Relaxed structures: I41/amd Sn(110) on P-421c Pd4S(110)

9 cells of Sn(110) on 3 of Pd4S(110), with [1-15] along [1-11]; the film is strained by +3.2% and −0.1% in the plane and −0.8% along its normal. The learned potential PET-MAD placed the film on the substrate, for up to three pairs of terminations. DFT then relaxed up to 6 Å on each side of the interface, with the rest of the substrate held and the rest of the film rigid, and the same atoms of each slab alone.

The interface (Pd96S24Sn54), relaxed in r2SCAN+rVV10:
174
Lattice="5.5993 7.2629 0 -11.1986 7.2629 0 0 0 38.4" pbc="T T F"
Pd -0.93 2.163 6.808
Pd -9.323 8.727 6.809
Pd -3.724 8.727 6.809
Pd 1.875 8.727 6.809
Pd -6.529 9.425 6.808
Pd -0.93 9.425 6.808
S -2.776 3.621 7.132
S -11.171 7.275 7.128
S -5.572 7.275 7.128
S 0.027 7.275 7.128
S -8.376 10.884 7.132
S -2.776 10.884 7.132
Pd -6.583 5.175 7.42
Pd -0.984 5.175 7.42
Pd -3.781 5.726 7.425
Pd 1.818 5.725 7.425
Pd -6.583 12.438 7.42
Pd -3.781 12.988 7.425
Pd -4.699 3.263 8.625
Pd 0.9 3.263 8.625
Pd -7.5 7.634 8.632
Pd -1.901 7.634 8.632
Pd 3.698 7.634 8.632
Pd -4.699 10.526 8.625
Pd -1.894 3.235 9.254
Pd -10.299 7.662 9.255
Pd -4.7 7.662 9.255
Pd 0.899 7.662 9.255
Pd -7.493 10.498 9.254
Pd -1.894 10.498 9.254
Pd -3.659 5.16 10.302
Pd 1.94 5.16 10.302
Pd -6.457 5.733 10.302
Pd -0.858 5.733 10.302
Pd -3.659 12.422 10.302
Pd -6.457 12.995 10.302
S -0.002 3.621 10.744
S -8.406 7.275 10.748
S -2.807 7.275 10.748
S 2.792 7.275 10.748
S -5.601 10.884 10.744
S -0.002 10.884 10.744
Pd -0.893 1.502 11.177
Pd -6.492 8.764 11.177
Pd -0.893 8.764 11.177
Pd -9.289 9.395 11.178
Pd -3.69 9.395 11.178
Pd 1.909 9.395 11.178
Pd -1.918 4.069 12.248
Pd -10.317 6.825 12.248
Pd -4.717 6.825 12.248
Pd 0.882 6.825 12.248
Pd -7.517 11.332 12.248
Pd -1.918 11.332 12.248
Pd -4.717 4.069 12.863
Pd 0.882 4.069 12.863
Pd -7.517 6.825 12.863
Pd -1.918 6.825 12.863
Pd 3.682 6.825 12.863
Pd -4.717 11.332 12.863
Pd -0.882 2.123 13.934
Pd -9.281 8.771 13.934
Pd -3.682 8.771 13.934
Pd 1.918 8.771 13.934
Pd -6.481 9.386 13.934
Pd -0.882 9.386 13.934
S 0 0 14.371
S -2.8 3.631 14.371
S 2.8 3.631 14.371
S -5.599 7.263 14.371
S 0 7.263 14.371
S -2.8 10.894 14.371
Pd -6.481 5.14 14.809
Pd -0.882 5.14 14.809
Pd -3.682 5.754 14.809
Pd 1.918 5.754 14.809
Pd -6.481 12.403 14.809
Pd -3.682 13.017 14.809
Pd -4.665 3.2 15.827
Pd -7.504 7.705 15.831
Pd -1.913 7.687 15.786
Pd -4.705 10.483 15.802
Pd 0.899 3.194 15.868
Pd 3.761 7.656 15.89
Pd -4.764 7.701 16.508
Pd 0.906 7.706 16.508
Pd -7.581 10.52 16.543
Pd -1.921 10.479 16.49
Pd -1.935 3.127 16.575
Pd -10.35 7.662 16.596
Pd -0.964 5.762 17.59
Pd -6.508 5.799 17.783
S -2.893 7.253 17.807
S -5.666 10.912 17.803
S 0.008 10.858 17.845
Pd -3.741 12.333 17.818
S -0.062 3.615 17.91
Pd -3.731 5.042 17.859
S -8.436 7.235 17.855
S 2.724 7.242 17.861
Pd 1.798 5.107 17.988
Pd -6.545 13.062 18.065
Pd -1.036 8.61 18.299
Pd -6.684 8.689 18.421
Pd -3.822 9.508 18.405
Pd -9.468 9.48 18.521
Pd 1.718 9.373 18.657
Pd -1.048 1.428 18.78
Pd -1.721 10.984 19.482
Pd -4.67 7.13 19.602
Pd -1.559 4.119 19.753
Pd -9.722 6.942 19.821
Pd -7.591 10.996 19.906
Pd 0.038 6.785 19.969
Pd 2.802 6.886 20.192
Pd -4.366 4.325 20.648
Sn -5.359 9.624 20.633
Sn -6.728 5.934 20.668
Pd 1.075 4.389 20.799
Sn -2.441 6.375 20.801
Sn -0.225 9.268 20.919
Sn -6.153 12.941 20.877
Sn 0.612 1.803 20.984
Sn -2.663 2.137 21.126
Pd -3.734 11.76 21.105
Pd -2.857 9.01 21.238
Pd -7.695 8.463 21.306
Sn 1.357 6.555 22.393
Sn -8.389 10.78 22.618
Sn -0.934 4.593 22.671
Sn -8.95 6.592 22.76
Sn -4.58 4.617 23.29
Sn -3.675 7.519 23.318
Sn -3.237 10.665 23.426
Sn -0.889 1.729 23.596
Sn -6.339 8.672 23.62
Sn 4.335 5.866 23.773
Sn 0.228 8.767 23.874
Sn 1.389 2.724 25.38
Sn -1.14 11.244 25.375
Sn -2.502 4.788 25.499
Sn 1.899 5.775 25.481
Sn -5.402 10.826 25.469
Sn -10.254 6.859 25.568
Sn -1.963 7.842 25.62
Sn 2.558 8.966 25.594
Sn -6.499 6.872 25.773
Sn -0.574 3.706 27.558
Sn -4.307 6.127 27.558
Sn 0.048 6.934 27.558
Sn 4.403 7.74 27.558
Sn -8.04 8.547 27.558
Sn -3.685 9.354 27.558
Sn 0.67 10.162 27.558
Sn -7.418 11.775 27.558
Sn -3.063 12.582 27.558
Sn -2.75 3.28 29.659
Sn 1.605 4.087 29.659
Sn -6.483 5.701 29.659
Sn -2.128 6.508 29.659
Sn 2.227 7.315 29.659
Sn -10.216 8.122 29.659
Sn -5.861 8.929 29.659
Sn -1.506 9.736 29.659
Sn -5.239 12.157 29.659
Sn -0.875 2.082 31.63
Sn -4.608 4.503 31.63
Sn -0.253 5.31 31.63
Sn 4.102 6.117 31.63
Sn -8.341 6.924 31.63
Sn -3.985 7.731 31.63
Sn 0.369 8.538 31.63
Sn -7.718 10.152 31.63
Sn -3.363 10.959 31.63

The strained slab of I41/amd Sn(110) alone (Sn54), relaxed in r2SCAN+rVV10:
54
Lattice="5.5993 7.2629 0 -11.1986 7.2629 0 0 0 25.6" pbc="T T F"
Sn -2.818 7.13 7.252
Sn -5.655 7.927 7.345
Sn -10.643 7.569 7.805
Sn -5.046 11.784 7.917
Sn -3.549 2.976 8.034
Sn -6.663 5.262 8.067
Sn -1.697 9.646 8.208
Sn -1.827 5.17 9.392
Sn 1.485 2.727 9.498
Sn 1.318 5.771 9.493
Sn -6.698 9.737 9.524
Sn -1.439 1.789 9.835
Sn 4.317 6.034 9.808
Sn -8.666 6.521 9.915
Sn -4.053 7.61 10.068
Sn 0.4 8.608 10.058
Sn -4.839 4.569 10.29
Sn -3.462 10.753 10.286
Sn -6.349 7.071 12.126
Sn -1.829 7.903 12.172
Sn -5.071 13.507 12.196
Sn 1.119 2.077 12.312
Sn -2.549 4.653 12.281
Sn 1.677 5.289 12.338
Sn 2.411 8.642 12.296
Sn -5.7 10.216 12.289
Sn -1.319 11.068 12.3
Sn -0.513 3.687 14.246
Sn -4.246 6.107 14.246
Sn 0.109 6.915 14.246
Sn 4.464 7.721 14.246
Sn -7.978 8.528 14.246
Sn -3.623 9.335 14.246
Sn 0.732 10.143 14.246
Sn -7.356 11.756 14.246
Sn -3.001 12.563 14.246
Sn -2.689 3.261 16.347
Sn 1.666 4.068 16.347
Sn -6.421 5.682 16.347
Sn -2.067 6.489 16.347
Sn 2.288 7.296 16.347
Sn -10.154 8.103 16.347
Sn -5.799 8.91 16.347
Sn -1.444 9.717 16.347
Sn -5.177 12.138 16.347
Sn -0.814 2.063 18.319
Sn -4.546 4.484 18.319
Sn -0.191 5.291 18.319
Sn 4.164 6.098 18.319
Sn -8.279 6.905 18.319
Sn -3.924 7.712 18.319
Sn 0.431 8.519 18.319
Sn -7.657 10.133 18.319
Sn -3.302 10.94 18.319

The interface (Pd96S24Sn54), relaxed in r2SCAN+rVV10:
174
Lattice="5.5993 7.2629 0 -11.1986 7.2629 0 0 0 38.4" pbc="T T F"
Pd 1.112 2.796 6.585
Pd -7.296 8.098 6.594
Pd -1.696 8.098 6.594
Pd 3.903 8.098 6.594
Pd -4.487 10.058 6.585
Pd 1.112 10.058 6.585
Pd -1.765 3.418 6.946
Pd -7.365 10.681 6.946
Pd -1.765 10.681 6.946
Pd -10.17 7.48 6.959
Pd -4.571 7.481 6.959
Pd 1.028 7.48 6.959
Pd -3.675 5.016 7.932
Pd 1.924 5.016 7.932
Pd -6.479 5.873 7.935
Pd -0.879 5.873 7.935
Pd -3.676 12.279 7.932
Pd -6.479 13.136 7.935
S -5.602 3.783 8.308
S -0.003 3.783 8.308
S -8.407 7.109 8.317
S -2.808 7.109 8.317
S 2.791 7.109 8.317
S -5.602 11.046 8.308
Pd -0.335 1.641 8.947
Pd -5.935 8.904 8.947
Pd -0.336 8.904 8.947
Pd -8.731 9.258 8.945
Pd -3.132 9.258 8.945
Pd 2.468 9.258 8.945
Pd -1.826 4.197 9.958
Pd -10.219 6.699 9.953
Pd -4.62 6.699 9.953
Pd 0.98 6.699 9.953
Pd -7.425 11.46 9.958
Pd -1.826 11.46 9.958
Pd -4.631 3.928 10.459
Pd 0.968 3.928 10.459
Pd -7.424 6.967 10.462
Pd -1.825 6.967 10.462
Pd 3.774 6.967 10.462
Pd -4.631 11.191 10.459
Pd -0.882 2.123 11.595
Pd -9.281 8.771 11.595
Pd -3.682 8.771 11.595
Pd 1.918 8.771 11.595
Pd -6.481 9.386 11.595
Pd -0.882 9.386 11.595
S 0 0 12.032
S -2.8 3.631 12.032
S 2.8 3.631 12.032
S -5.599 7.263 12.032
S 0 7.263 12.032
S -2.8 10.894 12.032
Pd -6.481 5.14 12.469
Pd -0.882 5.14 12.469
Pd -3.682 5.754 12.469
Pd 1.918 5.754 12.469
Pd -6.481 12.403 12.469
Pd -3.682 13.017 12.469
Pd -4.717 3.194 13.54
Pd 0.882 3.194 13.54
Pd -7.517 7.7 13.54
Pd -1.918 7.7 13.54
Pd 3.682 7.7 13.54
Pd -4.717 10.457 13.54
Pd -1.918 3.194 14.155
Pd -10.317 7.7 14.155
Pd -4.717 7.7 14.155
Pd 0.882 7.7 14.155
Pd -7.517 10.457 14.155
Pd -1.918 10.457 14.155
Pd -3.711 5.14 15.247
Pd 1.937 5.116 15.215
Pd -0.894 5.747 15.19
Pd -6.508 5.764 15.224
Pd -3.691 12.394 15.232
Pd -6.472 13.019 15.217
S 0.002 3.63 15.627
S -2.868 7.295 15.617
S 2.821 7.278 15.615
S -0.02 10.888 15.642
S -8.381 7.28 15.658
S -5.601 10.885 15.66
Pd -0.893 1.529 16.125
Pd -6.525 8.77 16.15
Pd -0.946 8.785 16.13
Pd -9.306 9.394 16.145
Pd 1.894 9.378 16.133
Pd -3.738 9.42 16.161
Pd 0.929 6.851 17.031
Pd -1.894 4.037 17.132
Pd -10.237 6.869 17.134
Pd -4.747 6.841 17.151
Pd -7.47 11.295 17.159
Pd -1.89 11.357 17.172
Pd -1.979 6.753 17.728
Pd -4.767 4.035 17.83
Pd 0.819 4.081 17.805
Pd 3.706 6.81 17.755
Pd -7.556 6.847 17.907
Pd -4.784 11.414 17.885
S -0.084 7.198 18.982
Pd -1.112 2.038 19.078
Pd -3.938 8.854 19.062
Pd -1.152 9.297 19.066
S -2.852 3.708 19.162
S 2.71 3.777 19.162
S -5.689 7.273 19.229
S -2.908 10.958 19.17
S -5.529 14.451 19.165
Pd 1.718 8.801 19.261
Pd -9.529 8.922 19.371
Pd -6.713 9.461 19.44
Pd -3.791 5.901 19.714
Pd 1.758 5.929 19.703
Pd -6.672 12.474 19.846
Pd -0.994 5.095 19.873
Pd -6.493 4.898 19.959
Pd -3.681 13.124 19.965
Sn 3.415 7.545 21.025
Sn -2.469 7.807 21.05
Sn 0.231 9.875 21.245
Sn -8.002 7.863 21.291
Sn -0.079 2.885 21.371
Sn -6.512 10.85 21.877
Sn 0.62 5.789 22.095
Sn -4.39 5.228 22.162
Sn -2.271 12.082 22.261
Sn -4.343 9.294 23.017
Sn -2.237 3.585 23.556
Sn -9.938 8.503 23.614
Sn -4.876 12.775 23.631
Sn 2.365 4.047 23.772
Sn -1.661 6.785 23.79
Sn -6.166 6.989 23.822
Sn 2.574 7.904 23.89
Sn -0.913 9.812 24.04
Sn -0.162 4.201 25.727
Sn -8.293 5.761 25.746
Sn -0.792 0.994 25.777
Sn -4.356 3.584 25.763
Sn -3.912 6.611 25.822
Sn -7.695 8.946 25.801
Sn -3.363 9.83 25.765
Sn -6.942 12.334 25.798
Sn 0.442 7.303 25.857
Sn -2.642 2.181 27.828
Sn 1.713 2.988 27.828
Sn -6.375 4.602 27.828
Sn -2.019 5.409 27.828
Sn 2.336 6.216 27.828
Sn -10.107 7.023 27.828
Sn -5.752 7.83 27.828
Sn -1.397 8.637 27.828
Sn -5.13 11.058 27.828
Sn -0.463 2.562 29.929
Sn -4.196 4.984 29.929
Sn 0.16 5.79 29.929
Sn 4.514 6.597 29.929
Sn -7.928 7.404 29.929
Sn -3.573 8.211 29.929
Sn 0.782 9.018 29.929
Sn -7.306 10.632 29.929
Sn -2.951 11.439 29.929
Sn -2.32 3.786 31.901
Sn 2.035 4.593 31.901
Sn -6.053 6.207 31.901
Sn -1.698 7.014 31.901
Sn 2.657 7.821 31.901
Sn -9.786 8.628 31.901
Sn -5.431 9.435 31.901
Sn -1.076 10.242 31.901
Sn -4.809 12.663 31.901
